Relaxed structures: KTlBr2

Films of KTlBr2 with (11-20) faces were cut to different thicknesses. Each has the bulk's composition, and bare surfaces. The in-plane lattice was held at the bulk's, and all atoms relaxed.

The (11-20) surface of KTlBr2 (P-3m1), 4.5 Å film, relaxed in PBEsol (Quantum ESPRESSO):
8
Lattice="7.9397 0 0 0 7.8343 0 0 0 15.26" pbc="T T F"
Br 1.981 1.421 6.561
Br 5.959 6.414 6.561
K 3.97 3.917 6.732
Tl 0 3.917 6.861
Tl 0 0 8.399
K 3.97 0 8.528
Br 5.959 2.496 8.699
Br 1.981 5.338 8.699

The (11-20) surface of KTlBr2 (P-3m1), 6.8 Å film, relaxed in PBEsol (Quantum ESPRESSO):
12
Lattice="7.9397 0 0 0 7.8343 0 0 0 17.52" pbc="T T F"
Br 2.01 1.485 6.623
Tl 0 3.917 6.633
K 3.97 3.917 6.567
Br 5.93 6.349 6.623
Tl 0 0 8.76
K 3.97 0 8.76
Br 6.005 2.667 8.76
Br 1.934 5.167 8.76
Br 2.01 1.485 10.897
Tl 0 3.917 10.887
Br 5.93 6.349 10.897
K 3.97 3.917 10.953

The (11-20) surface of KTlBr2 (P-3m1), 9.0 Å film, relaxed in PBEsol (Quantum ESPRESSO):
16
Lattice="7.9397 0 0 0 7.8343 0 0 0 19.78" pbc="T T F"
Br 2.008 1.455 6.573
K 3.97 3.917 6.581
Br 5.932 6.379 6.573
Tl 0 3.917 6.777
Tl 0 0 8.524
K 3.97 0 8.65
Br 5.942 2.631 8.749
Br 1.997 5.203 8.749
Br 1.997 1.286 11.031
Br 5.942 6.548 11.031
K 3.97 3.917 11.13
Tl 0 3.917 11.256
Tl 0 0 13.003
K 3.97 0 13.199
Br 5.932 2.462 13.207
Br 2.008 5.372 13.207
